Relaxed structures: Pmc21 AlGaN2(100) [wurtzite (11-20)] on Fm-3m CaF2(110)

3 cells of AlGaN2(100) on 4 of CaF2(110), with [01-1] along [1-10]; the film is strained by +4.7% and −4.1% in the plane and +0.3% along its normal. The learned potential PET-MAD placed the film on the substrate, for up to three pairs of terminations. DFT then relaxed up to 6 Å on each side of the interface, with the rest of the substrate held and the rest of the film rigid, and the same atoms of each slab alone.

The interface (36 Al, 40 Ca, 80 F, 36 Ga and 72 N atoms), relaxed in r2SCAN+rVV10:
264
Lattice="-7.6747 0 0 -3.8374 -10.8537 0 0 0 50.4" pbc="T T F"
F -7.672 -9.428 6.877
F -3.835 -9.428 6.877
F -7.671 -6.854 6.884
F -3.834 -6.854 6.884
F -7.672 -4.001 6.877
F -3.835 -4.001 6.877
F -7.671 -1.427 6.884
F -3.834 -1.427 6.884
Ca -9.591 -8.141 7.064
Ca -5.753 -8.141 7.064
Ca -5.753 -2.714 7.064
Ca -1.916 -2.714 7.064
Ca -7.673 -5.427 8.736
Ca -3.836 -5.427 8.736
Ca -7.673 0 8.736
Ca -3.836 0 8.736
F -9.591 -9.505 8.839
F -5.754 -9.505 8.839
F -9.591 -6.776 8.84
F -5.754 -6.776 8.84
F -5.754 -4.078 8.839
F -1.917 -4.078 8.839
F -5.754 -1.349 8.84
F -1.916 -1.349 8.84
F -7.673 -9.499 10.722
F -3.836 -9.499 10.722
F -7.674 -6.783 10.723
F -3.836 -6.783 10.723
F -7.673 -4.072 10.722
F -3.836 -4.072 10.722
F -7.674 -1.356 10.723
F -3.836 -1.356 10.723
Ca -9.593 -8.14 10.758
Ca -5.755 -8.14 10.758
Ca -5.755 -2.713 10.758
Ca -1.918 -2.713 10.758
F -9.593 -9.497 12.652
F -5.756 -9.497 12.652
F -9.593 -6.784 12.652
F -5.756 -6.784 12.652
Ca -7.675 -5.427 12.652
Ca -3.837 -5.427 12.652
F -5.756 -4.07 12.652
F -1.919 -4.07 12.652
F -5.756 -1.357 12.652
F -1.919 -1.357 12.652
Ca -3.837 0 12.652
Ca 0 0 12.652
F -7.675 -9.497 14.571
F -3.837 -9.497 14.571
Ca -9.593 -8.14 14.571
Ca -5.756 -8.14 14.571
F -7.675 -6.784 14.571
F -3.837 -6.784 14.571
F -7.675 -4.07 14.571
F -3.837 -4.07 14.571
Ca -5.756 -2.713 14.571
Ca -1.919 -2.713 14.571
F -7.675 -1.357 14.571
F -3.837 -1.357 14.571
F -9.593 -9.497 16.489
F -5.756 -9.497 16.489
F -9.593 -6.784 16.489
F -5.756 -6.784 16.489
Ca -7.675 -5.427 16.489
Ca -3.837 -5.427 16.489
F -5.756 -4.07 16.489
F -1.919 -4.07 16.489
F -5.756 -1.357 16.489
F -1.919 -1.357 16.489
Ca -3.837 0 16.489
Ca 0 0 16.489
F -7.675 -9.497 18.408
F -3.837 -9.497 18.408
Ca -9.593 -8.14 18.408
Ca -5.756 -8.14 18.408
F -7.675 -6.784 18.408
F -3.837 -6.784 18.408
F -7.675 -4.07 18.408
F -3.837 -4.07 18.408
Ca -5.756 -2.713 18.408
Ca -1.919 -2.713 18.408
F -7.675 -1.357 18.408
F -3.837 -1.357 18.408
F -5.771 -4.124 20.193
F -1.91 -4.135 20.237
F -1.889 -1.31 20.203
Ca -7.675 -10.796 20.334
Ca -7.674 -5.47 20.317
Ca -3.837 -5.464 20.302
F -5.779 -1.282 20.286
Ca -3.839 -10.783 20.359
F -9.58 -9.455 20.428
F -5.761 -9.451 20.444
F -5.751 -6.833 20.415
F -9.595 -6.823 20.451
F -7.546 -3.974 22.047
F -3.975 -3.922 21.973
Ca -1.893 -2.788 22.034
Ca -5.789 -2.619 22.075
F -3.613 -1.367 22.108
F -7.933 -1.277 22.265
F -3.822 -9.405 22.424
Ca -5.754 -8.119 22.4
F -7.627 -6.753 22.41
F -3.88 -6.72 22.418
F -7.658 -9.473 22.47
Ca -9.571 -8.058 22.65
F -1.93 -4.525 23.345
F -5.71 -0.945 23.459
Ca -3.96 -5.006 23.947
Ca -7.612 -5.113 24.086
F -5.783 -3.631 24.13
Ca -3.708 -0.35 24.089
Ca -7.569 -0.093 24.202
F -5.72 -9.983 24.577
F -5.78 -6.344 24.589
F -2.123 -2.137 24.611
F -9.689 -9.538 24.68
F -9.493 -6.625 24.708
N -7.587 -1.416 26.135
N -7.568 -8.658 26.207
N -4.413 -8.12 26.208
N -3.768 -5.119 26.2
N -8.362 -4.426 26.151
Al -1.285 -2.683 26.182
N -4.517 -0.752 26.185
Al -8.937 -9.832 26.325
Al -5.852 -9.209 26.301
Al -5.06 -6.447 26.317
Al -2.028 -5.726 26.287
Al -5.87 -1.944 26.389
N -5.689 -10.396 27.742
Ga -3.301 -8.142 27.745
Ga -7.73 -7.552 27.735
N -6.258 -6.205 27.738
Ga -7.166 -4.515 27.685
Ga -3.897 -3.944 27.698
N -5.689 -3.156 27.742
N -2.422 -2.585 27.694
Ga -3.31 -0.884 27.713
Ga -7.752 -0.3 27.739
N -10.096 -9.841 27.783
N -9.514 -6.785 27.785
Al -9.028 -9.955 29.348
Al -5.843 -9.356 29.332
N -7.601 -8.669 29.34
N -4.446 -8.036 29.34
Al -5.2 -6.327 29.331
Al -9.681 -5.736 29.334
N -3.768 -5.036 29.316
N -8.277 -4.418 29.304
Al -1.372 -2.718 29.301
Al -5.842 -2.126 29.34
N -7.606 -1.436 29.311
N -4.438 -0.813 29.32
N -5.686 -10.376 30.9
N -10.095 -9.843 30.904
Ga -3.293 -8.125 30.9
Ga -7.743 -7.544 30.901
N -9.525 -6.75 30.904
N -6.257 -6.214 30.898
Ga -7.139 -4.505 30.889
Ga -3.905 -3.929 30.895
N -5.69 -3.138 30.901
N -2.413 -2.606 30.887
Ga -3.29 -0.894 30.896
Ga -7.745 -0.315 30.895
Al -9.041 -9.956 32.472
Al -5.842 -9.35 32.472
N -7.607 -8.67 32.471
N -4.436 -8.034 32.473
Al -5.204 -6.338 32.472
Al -9.679 -5.732 32.472
N -3.77 -5.052 32.471
N -8.273 -4.416 32.473
Al -1.367 -2.72 32.472
Al -5.842 -2.115 32.472
N -7.607 -1.434 32.471
N -4.436 -0.798 32.473
N -5.696 -10.366 34.048
N -10.098 -9.847 34.048
Ga -3.295 -8.13 34.049
Ga -7.755 -7.552 34.047
N -9.534 -6.748 34.048
N -6.261 -6.229 34.048
Ga -7.132 -4.512 34.049
Ga -3.918 -3.934 34.047
N -5.696 -3.13 34.048
N -2.424 -2.611 34.048
Ga -3.294 -0.894 34.049
Ga -7.755 -0.316 34.047
Al -9.041 -9.956 35.624
Al -5.842 -9.35 35.624
N -7.607 -8.67 35.623
N -4.436 -8.034 35.625
Al -5.204 -6.338 35.624
Al -9.679 -5.732 35.624
N -3.77 -5.052 35.623
N -8.273 -4.416 35.625
Al -1.367 -2.72 35.624
Al -5.842 -2.115 35.624
N -7.607 -1.434 35.623
N -4.436 -0.798 35.625
N -5.696 -10.366 37.2
N -10.098 -9.847 37.2
Ga -3.295 -8.13 37.201
Ga -7.755 -7.552 37.199
N -9.534 -6.748 37.2
N -6.261 -6.229 37.2
Ga -7.132 -4.512 37.201
Ga -3.918 -3.934 37.199
N -5.696 -3.13 37.2
N -2.424 -2.611 37.2
Ga -3.294 -0.894 37.201
Ga -7.755 -0.316 37.199
Al -9.042 -9.959 38.771
Al -5.848 -9.35 38.771
N -7.616 -8.67 38.771
N -4.443 -8.041 38.773
Al -5.205 -6.341 38.771
Al -9.685 -5.732 38.771
N -3.778 -5.052 38.771
N -8.28 -4.423 38.773
Al -1.367 -2.723 38.771
Al -5.848 -2.114 38.771
N -7.616 -1.434 38.771
N -4.443 -0.805 38.773
N -10.091 -9.852 40.348
Ga -3.29 -8.134 40.326
Ga -7.761 -7.546 40.327
N -6.254 -6.234 40.348
Ga -7.128 -4.516 40.326
Ga -3.924 -3.928 40.327
N -2.417 -2.616 40.348
Ga -3.29 -0.898 40.326
Ga -7.761 -0.31 40.327
N -5.702 -10.357 40.35
N -9.54 -6.74 40.35
N -5.702 -3.122 40.35
N -7.63 -8.683 41.927
N -4.44 -8.049 41.935
N -3.793 -5.065 41.927
N -8.277 -4.431 41.935
N -7.63 -1.447 41.927
N -4.44 -0.813 41.935
Al -9.043 -9.983 41.955
Al -5.866 -9.336 41.951
Al -5.205 -6.365 41.955
Al -2.029 -5.718 41.951
Al -1.368 -2.747 41.955
Al -5.866 -2.1 41.951
Ga -3.068 -8.149 43.291
Ga -7.797 -7.349 43.291
Ga -6.905 -4.532 43.291
Ga -3.959 -3.731 43.291
Ga -3.068 -0.914 43.291
Ga -0.122 -0.113 43.291
N -5.711 -10.383 43.468
N -10.154 -9.89 43.456
N -9.548 -6.766 43.468
N -6.316 -6.272 43.456
N -5.711 -3.148 43.468
N -2.479 -2.654 43.456

The strained slab of Pmc21 AlGaN2(100) [wurtzite (11-20)] alone (36 Al, 36 Ga and 72 N atoms), relaxed in r2SCAN+rVV10:
144
Lattice="-7.6747 0 0 -3.8374 -10.8537 0 0 0 30.72" pbc="T T F"
N -7.603 -8.649 6.709
N -4.47 -8.047 6.699
N -3.765 -5.031 6.709
N -8.307 -4.429 6.699
N -7.603 -1.413 6.709
N -4.47 -0.811 6.699
Al -8.807 -9.959 6.909
Al -5.88 -9.131 6.915
Al -4.969 -6.341 6.909
Al -2.042 -5.513 6.915
Al -1.132 -2.723 6.909
Al -5.88 -1.895 6.915
Ga -3.286 -8.121 8.226
Ga -7.747 -7.507 8.238
Ga -7.124 -4.503 8.226
Ga -3.91 -3.889 8.238
Ga -3.286 -0.885 8.226
Ga -7.747 -0.272 8.238
N -5.687 -10.356 8.289
N -10.075 -9.812 8.278
N -9.524 -6.738 8.289
N -6.237 -6.194 8.278
N -5.687 -3.12 8.289
N -2.4 -2.576 8.278
Al -9.018 -9.924 9.875
Al -5.835 -9.323 9.876
N -7.596 -8.626 9.857
N -4.421 -8.014 9.853
Al -5.181 -6.306 9.875
Al -9.672 -5.705 9.876
N -3.758 -5.008 9.857
N -8.259 -4.396 9.853
Al -1.343 -2.688 9.875
Al -5.835 -2.087 9.876
N -7.596 -1.39 9.857
N -4.421 -0.778 9.853
N -5.678 -10.341 11.44
N -10.078 -9.811 11.436
Ga -3.281 -8.098 11.429
Ga -7.733 -7.516 11.433
N -9.515 -6.723 11.44
N -6.241 -6.193 11.436
Ga -7.119 -4.48 11.429
Ga -3.896 -3.898 11.433
N -5.678 -3.105 11.44
N -2.403 -2.575 11.436
Ga -3.281 -0.862 11.429
Ga -7.733 -0.28 11.433
Al -9.028 -9.926 13.009
Al -5.828 -9.32 13.009
N -7.593 -8.64 13.008
N -4.422 -8.003 13.01
Al -5.19 -6.308 13.009
Al -9.666 -5.702 13.009
N -3.756 -5.022 13.008
N -8.259 -4.385 13.01
Al -1.353 -2.69 13.009
Al -5.829 -2.084 13.009
N -7.593 -1.404 13.008
N -4.422 -0.767 13.01
N -5.682 -10.335 14.585
N -10.085 -9.817 14.585
Ga -3.281 -8.1 14.586
Ga -7.742 -7.521 14.584
N -9.52 -6.718 14.585
N -6.247 -6.199 14.585
Ga -7.118 -4.482 14.586
Ga -3.904 -3.904 14.584
N -5.682 -3.1 14.585
N -2.41 -2.581 14.585
Ga -3.281 -0.864 14.586
Ga -7.742 -0.286 14.584
Al -9.028 -9.926 16.161
Al -5.828 -9.32 16.161
N -7.593 -8.64 16.16
N -4.422 -8.003 16.162
Al -5.19 -6.308 16.161
Al -9.666 -5.702 16.161
N -3.756 -5.022 16.16
N -8.259 -4.385 16.162
Al -1.353 -2.69 16.161
Al -5.829 -2.084 16.161
N -7.593 -1.404 16.16
N -4.422 -0.767 16.162
N -5.682 -10.335 17.737
N -10.085 -9.817 17.738
Ga -3.281 -8.1 17.738
Ga -7.742 -7.521 17.736
N -9.52 -6.718 17.737
N -6.247 -6.199 17.738
Ga -7.118 -4.482 17.738
Ga -3.904 -3.904 17.736
N -5.682 -3.1 17.737
N -2.41 -2.581 17.738
Ga -3.281 -0.864 17.738
Ga -7.742 -0.286 17.736
Al -9.028 -9.929 19.308
Al -5.834 -9.32 19.308
N -7.602 -8.64 19.308
N -4.429 -8.01 19.31
Al -5.191 -6.311 19.308
Al -9.671 -5.702 19.308
N -3.765 -5.022 19.308
N -8.267 -4.392 19.31
Al -1.354 -2.693 19.308
Al -5.834 -2.084 19.308
N -7.602 -1.404 19.308
N -4.429 -0.774 19.31
N -5.689 -10.327 20.887
N -10.078 -9.822 20.885
Ga -3.276 -8.104 20.864
Ga -7.747 -7.516 20.864
N -9.526 -6.709 20.887
N -6.24 -6.204 20.885
Ga -7.114 -4.486 20.864
Ga -3.91 -3.898 20.864
N -5.689 -3.091 20.887
N -2.403 -2.586 20.885
Ga -3.276 -0.868 20.864
Ga -7.747 -0.28 20.864
Al -9.029 -9.952 22.492
Al -5.853 -9.306 22.488
N -7.616 -8.652 22.464
N -4.426 -8.018 22.473
Al -5.192 -6.335 22.492
Al -2.015 -5.688 22.488
N -3.779 -5.035 22.464
N -8.263 -4.4 22.473
Al -1.354 -2.717 22.492
Al -5.853 -2.07 22.488
N -7.616 -1.417 22.464
N -4.426 -0.782 22.473
Ga -3.054 -8.119 23.828
Ga -7.783 -7.319 23.828
Ga -6.892 -4.501 23.828
Ga -3.946 -3.701 23.828
Ga -3.054 -0.883 23.828
Ga -0.108 -0.083 23.828
N -5.697 -10.353 24.005
N -10.14 -9.859 23.993
N -9.535 -6.735 24.005
N -6.303 -6.242 23.993
N -5.697 -3.117 24.005
N -2.465 -2.624 23.993

The interface (36 Al, 40 Ca, 80 F, 36 Ga and 72 N atoms), relaxed in r2SCAN+rVV10:
264
Lattice="-7.6747 0 0 -3.8374 -10.8537 0 0 0 50.4" pbc="T T F"
F -7.672 -9.428 6.848
F -3.835 -9.428 6.848
F -7.672 -4.001 6.848
F -3.835 -4.001 6.848
F -7.671 -6.854 6.856
F -3.834 -6.854 6.856
F -7.671 -1.427 6.856
F -3.834 -1.427 6.856
Ca -9.591 -8.141 7.036
Ca -5.753 -8.141 7.036
Ca -5.753 -2.714 7.036
Ca -1.916 -2.714 7.036
Ca -7.673 -5.427 8.707
Ca -3.836 -5.427 8.707
Ca -7.673 0 8.707
Ca -3.836 0 8.707
F -9.591 -9.505 8.81
F -5.754 -9.505 8.81
F -9.591 -6.776 8.812
F -5.754 -6.776 8.812
F -5.754 -4.078 8.81
F -1.917 -4.078 8.81
F -5.754 -1.349 8.812
F -1.916 -1.349 8.812
F -7.673 -9.499 10.693
F -3.836 -9.499 10.693
Ca -9.593 -8.14 10.729
Ca -5.755 -8.14 10.729
F -7.674 -6.783 10.694
F -3.836 -6.783 10.694
F -7.673 -4.072 10.693
F -3.836 -4.072 10.693
Ca -5.755 -2.713 10.729
Ca -1.918 -2.713 10.729
F -7.674 -1.356 10.694
F -3.836 -1.356 10.694
F -9.593 -9.497 12.623
F -5.756 -9.497 12.623
F -9.593 -6.784 12.623
F -5.756 -6.784 12.623
Ca -7.675 -5.427 12.623
Ca -3.837 -5.427 12.623
F -5.756 -4.07 12.623
F -1.919 -4.07 12.623
F -5.756 -1.357 12.623
F -1.919 -1.357 12.623
Ca -3.837 0 12.623
Ca 0 0 12.623
F -7.675 -9.497 14.542
F -3.837 -9.497 14.542
Ca -9.593 -8.14 14.542
Ca -5.756 -8.14 14.542
F -7.675 -6.784 14.542
F -3.837 -6.784 14.542
F -7.675 -4.07 14.542
F -3.837 -4.07 14.542
Ca -5.756 -2.713 14.542
Ca -1.919 -2.713 14.542
F -7.675 -1.357 14.542
F -3.837 -1.357 14.542
F -9.593 -9.497 16.461
F -5.756 -9.497 16.461
F -9.593 -6.784 16.461
F -5.756 -6.784 16.461
Ca -7.675 -5.427 16.461
Ca -3.837 -5.427 16.461
F -5.756 -4.07 16.461
F -1.919 -4.07 16.461
F -5.756 -1.357 16.461
F -1.919 -1.357 16.461
Ca -3.837 0 16.461
Ca 0 0 16.461
F -7.675 -9.497 18.38
F -3.837 -9.497 18.38
Ca -9.593 -8.14 18.38
Ca -5.756 -8.14 18.38
F -7.675 -6.784 18.38
F -3.837 -6.784 18.38
F -7.675 -4.07 18.38
F -3.837 -4.07 18.38
Ca -5.756 -2.713 18.38
Ca -1.919 -2.713 18.38
F -7.675 -1.357 18.38
F -3.837 -1.357 18.38
F -9.604 -9.538 20.195
F -5.748 -9.541 20.23
F -5.743 -6.738 20.207
F -9.604 -6.728 20.274
Ca -7.671 -5.379 20.295
Ca -3.84 -5.371 20.31
Ca -7.672 -0.039 20.285
Ca -3.838 -0.036 20.262
F -5.759 -4.03 20.394
F -1.912 -4.032 20.381
F -5.755 -1.396 20.381
F -1.915 -1.39 20.374
F -7.743 -9.406 21.983
F -3.773 -9.447 22.047
Ca -5.736 -8.168 22.064
Ca -9.616 -8.106 22.093
F -7.551 -6.792 22.109
F -3.966 -6.745 22.179
F -3.817 -4.035 22.347
F -7.675 -1.353 22.341
F -3.826 -1.346 22.31
F -7.683 -4.067 22.359
Ca -5.755 -2.703 22.412
Ca -1.906 -2.692 22.48
F -5.764 -9.636 23.667
F -9.576 -6.692 23.803
Ca -7.727 -10.575 23.909
F -9.603 -9.32 24.009
Ca -3.786 -10.625 24.056
Ca -7.599 -5.681 24.052
Ca -3.805 -5.565 24.134
F -5.735 -4.349 24.333
F -5.786 -7.153 24.424
F -5.754 -1.085 24.375
F -1.959 -4.17 24.48
F -1.891 -1.151 24.557
N -7.615 -10.387 26.236
N -4.401 -9.806 26.215
Ga -5.068 -8.034 26.221
N -3.731 -6.68 26.233
N -8.213 -6.098 26.268
Ga -5.842 -3.687 26.343
N -7.582 -3.043 26.256
N -4.322 -2.629 26.295
Ga -2.008 -0.201 26.334
Ga -9.647 -7.278 26.384
Ga -8.919 -4.323 26.369
Ga -5.045 -0.935 26.382
Al -10.961 -9.884 27.725
Al -7.75 -9.292 27.72
N -9.514 -8.607 27.741
N -6.345 -7.969 27.698
Al -7.102 -6.266 27.754
Al -3.92 -5.653 27.776
N -5.679 -5.001 27.765
N -2.508 -4.362 27.809
Al -3.271 -2.676 27.799
Al -7.747 -2.041 27.779
N -1.84 -1.395 27.808
N -6.356 -0.722 27.77
N -7.593 -10.278 29.343
N -4.313 -9.768 29.342
Ga -5.2 -8.059 29.325
Ga -9.648 -7.477 29.359
N -3.756 -6.681 29.354
N -8.143 -6.168 29.36
Ga -9.013 -4.446 29.378
Ga -5.812 -3.856 29.36
N -7.587 -3.059 29.375
N -4.323 -2.531 29.385
Ga -5.192 -0.811 29.367
Ga -1.977 -0.232 29.363
Al -10.944 -9.879 30.922
Al -7.742 -9.277 30.923
N -9.51 -8.596 30.924
N -6.331 -7.973 30.916
Al -7.095 -6.272 30.93
Al -3.907 -5.664 30.928
N -5.671 -4.982 30.929
N -2.5 -4.354 30.934
Al -3.261 -2.649 30.938
Al -7.742 -2.038 30.934
N -1.835 -1.357 30.932
N -6.34 -0.724 30.931
N -7.589 -10.29 32.503
N -4.316 -9.771 32.504
Ga -5.187 -8.054 32.505
Ga -9.648 -7.476 32.503
N -3.752 -6.672 32.503
N -8.154 -6.153 32.504
Ga -9.025 -4.436 32.505
Ga -5.811 -3.858 32.503
N -7.589 -3.054 32.503
N -4.316 -2.535 32.504
Ga -5.187 -0.818 32.505
Ga -1.973 -0.24 32.503
Al -10.934 -9.88 34.08
Al -7.735 -9.274 34.08
N -9.5 -8.594 34.079
N -6.328 -7.958 34.081
Al -7.097 -6.262 34.08
Al -3.898 -5.656 34.08
N -5.662 -4.976 34.079
N -2.491 -4.34 34.081
Al -3.26 -2.644 34.08
Al -7.735 -2.039 34.08
N -1.825 -1.359 34.079
N -6.328 -0.722 34.081
N -7.589 -10.29 35.656
N -4.316 -9.771 35.656
Ga -5.187 -8.054 35.657
Ga -9.648 -7.476 35.655
N -3.752 -6.672 35.656
N -8.154 -6.153 35.656
Ga -9.025 -4.436 35.657
Ga -5.811 -3.858 35.655
N -7.589 -3.054 35.656
N -4.316 -2.535 35.656
Ga -5.187 -0.818 35.657
Ga -1.973 -0.24 35.655
Al -10.934 -9.88 37.232
Al -7.735 -9.274 37.232
N -9.5 -8.594 37.231
N -6.328 -7.958 37.233
Al -7.097 -6.262 37.232
Al -3.898 -5.656 37.232
N -5.662 -4.976 37.231
N -2.491 -4.34 37.233
Al -3.26 -2.644 37.232
Al -7.735 -2.039 37.232
N -1.825 -1.359 37.231
N -6.328 -0.722 37.233
N -7.587 -10.298 38.8
N -4.312 -9.767 38.803
Ga -5.186 -8.055 38.807
Ga -9.642 -7.47 38.802
N -3.75 -6.68 38.8
N -8.149 -6.149 38.803
Ga -9.024 -4.437 38.807
Ga -5.804 -3.853 38.802
N -7.587 -3.062 38.8
N -4.312 -2.531 38.803
Ga -5.186 -0.819 38.807
Ga -1.967 -0.235 38.802
Al -10.924 -9.879 40.358
Al -7.739 -9.278 40.359
N -9.501 -8.58 40.379
N -6.33 -7.968 40.383
Al -7.086 -6.261 40.358
Al -3.902 -5.66 40.359
N -5.664 -4.963 40.379
N -2.493 -4.35 40.383
Al -3.249 -2.643 40.358
Al -7.739 -2.042 40.359
N -1.827 -1.345 40.379
N -6.33 -0.732 40.383
N -7.592 -10.318 41.945
N -3.755 -6.7 41.945
N -7.592 -3.083 41.945
N -4.312 -9.764 41.957
Ga -5.196 -8.076 42.007
Ga -9.654 -7.463 41.995
N -8.149 -6.146 41.957
Ga -9.033 -4.458 42.007
Ga -5.816 -3.845 41.995
N -4.312 -2.528 41.957
Ga -5.196 -0.84 42.007
Ga -1.979 -0.227 41.995
Al -10.718 -9.917 43.315
Al -7.789 -9.092 43.31
Al -6.88 -6.299 43.315
Al -3.952 -5.474 43.31
Al -3.043 -2.681 43.315
Al -7.789 -1.856 43.31
N -9.51 -8.611 43.516
N -6.385 -8.006 43.526
N -5.673 -4.994 43.516
N -2.548 -4.388 43.526
N -1.835 -1.376 43.516
N -6.385 -0.77 43.526

The strained slab of Pmc21 AlGaN2(100) [wurtzite (11-20)] alone (36 Al, 36 Ga and 72 N atoms), relaxed in r2SCAN+rVV10:
144
Lattice="-7.6747 0 0 -3.8374 -10.8537 0 0 0 30.72" pbc="T T F"
N -7.593 -10.301 6.712
N -4.367 -9.792 6.72
N -3.756 -6.683 6.712
N -8.204 -6.174 6.72
N -7.593 -3.065 6.712
N -4.367 -2.556 6.72
Ga -4.966 -8.056 6.877
Ga -9.678 -7.264 6.876
Ga -8.803 -4.438 6.877
Ga -5.841 -3.646 6.876
Ga -4.966 -0.82 6.877
Ga -2.004 -0.028 6.876
Al -10.933 -9.887 8.218
Al -7.752 -9.249 8.224
N -9.515 -8.595 8.25
N -6.332 -7.956 8.243
Al -7.095 -6.269 8.218
Al -3.915 -5.631 8.224
N -5.678 -4.977 8.25
N -2.495 -4.338 8.243
Al -3.258 -2.651 8.218
Al -7.752 -2.014 8.224
N -1.84 -1.359 8.25
N -6.332 -0.72 8.243
N -7.588 -10.266 9.834
N -4.303 -9.759 9.835
Ga -5.178 -8.04 9.845
Ga -9.647 -7.453 9.844
N -3.751 -6.649 9.834
N -8.14 -6.141 9.835
Ga -9.015 -4.422 9.845
Ga -5.809 -3.835 9.844
N -7.588 -3.031 9.834
N -4.303 -2.523 9.835
Ga -5.178 -0.805 9.845
Ga -1.972 -0.217 9.844
Al -10.931 -9.868 11.406
Al -7.737 -9.259 11.406
N -9.504 -8.579 11.409
N -6.33 -7.951 11.41
Al -7.094 -6.25 11.406
Al -3.9 -5.642 11.406
N -5.667 -4.961 11.409
N -2.492 -4.333 11.41
Al -3.257 -2.632 11.406
Al -7.737 -2.024 11.406
N -1.829 -1.343 11.409
N -6.33 -0.715 11.41
N -7.583 -10.274 12.982
N -4.31 -9.755 12.983
Ga -5.181 -8.038 12.983
Ga -9.642 -7.46 12.982
N -3.745 -6.656 12.982
N -8.148 -6.137 12.983
Ga -9.018 -4.42 12.983
Ga -5.805 -3.842 12.982
N -7.583 -3.038 12.982
N -4.31 -2.519 12.983
Ga -5.181 -0.802 12.983
Ga -1.967 -0.224 12.982
Al -10.928 -9.864 14.559
Al -7.729 -9.258 14.558
N -9.494 -8.578 14.557
N -6.322 -7.941 14.559
Al -7.091 -6.246 14.559
Al -3.892 -5.64 14.558
N -5.656 -4.96 14.557
N -2.485 -4.324 14.559
Al -3.253 -2.628 14.559
Al -7.729 -2.022 14.558
N -1.819 -1.342 14.557
N -6.322 -0.706 14.559
N -7.583 -10.274 16.134
N -4.31 -9.755 16.135
Ga -5.181 -8.038 16.135
Ga -9.642 -7.46 16.134
N -3.745 -6.656 16.134
N -8.148 -6.137 16.135
Ga -9.018 -4.42 16.135
Ga -5.805 -3.842 16.134
N -7.583 -3.038 16.134
N -4.31 -2.519 16.135
Ga -5.181 -0.802 16.135
Ga -1.967 -0.224 16.134
Al -10.928 -9.864 17.711
Al -7.729 -9.258 17.71
N -9.494 -8.578 17.709
N -6.322 -7.941 17.711
Al -7.091 -6.246 17.711
Al -3.892 -5.64 17.71
N -5.656 -4.96 17.709
N -2.485 -4.324 17.711
Al -3.253 -2.628 17.711
Al -7.729 -2.022 17.71
N -1.819 -1.342 17.709
N -6.322 -0.706 17.711
N -7.581 -10.282 19.279
N -4.306 -9.751 19.282
Ga -5.18 -8.039 19.286
Ga -9.636 -7.454 19.281
N -3.744 -6.664 19.279
N -8.143 -6.133 19.282
Ga -9.018 -4.421 19.286
Ga -5.798 -3.836 19.281
N -7.581 -3.046 19.279
N -4.306 -2.515 19.282
Ga -5.18 -0.803 19.286
Ga -1.961 -0.218 19.281
Al -10.918 -9.863 20.837
Al -7.733 -9.262 20.838
Al -7.08 -6.245 20.837
Al -3.896 -5.644 20.838
Al -3.243 -2.627 20.837
Al -7.733 -2.026 20.838
N -9.495 -8.564 20.858
N -6.324 -7.951 20.861
N -5.658 -4.946 20.858
N -2.486 -4.334 20.861
N -1.821 -1.328 20.858
N -6.324 -0.716 20.861
N -7.586 -10.302 22.424
N -4.306 -9.748 22.436
N -3.749 -6.684 22.424
N -8.143 -6.13 22.436
N -7.586 -3.066 22.424
N -4.306 -2.512 22.436
Ga -5.189 -8.06 22.486
Ga -9.648 -7.447 22.474
Ga -9.027 -4.442 22.486
Ga -5.81 -3.829 22.474
Ga -5.189 -0.824 22.486
Ga -1.973 -0.211 22.474
Al -10.712 -9.9 23.794
Al -7.783 -9.075 23.788
Al -6.874 -6.283 23.794
Al -3.946 -5.457 23.788
Al -3.037 -2.665 23.794
Al -7.783 -1.84 23.788
N -9.504 -8.595 23.995
N -6.379 -7.989 24.005
N -5.667 -4.977 23.995
N -2.542 -4.372 24.005
N -1.829 -1.359 23.995
N -6.379 -0.754 24.005
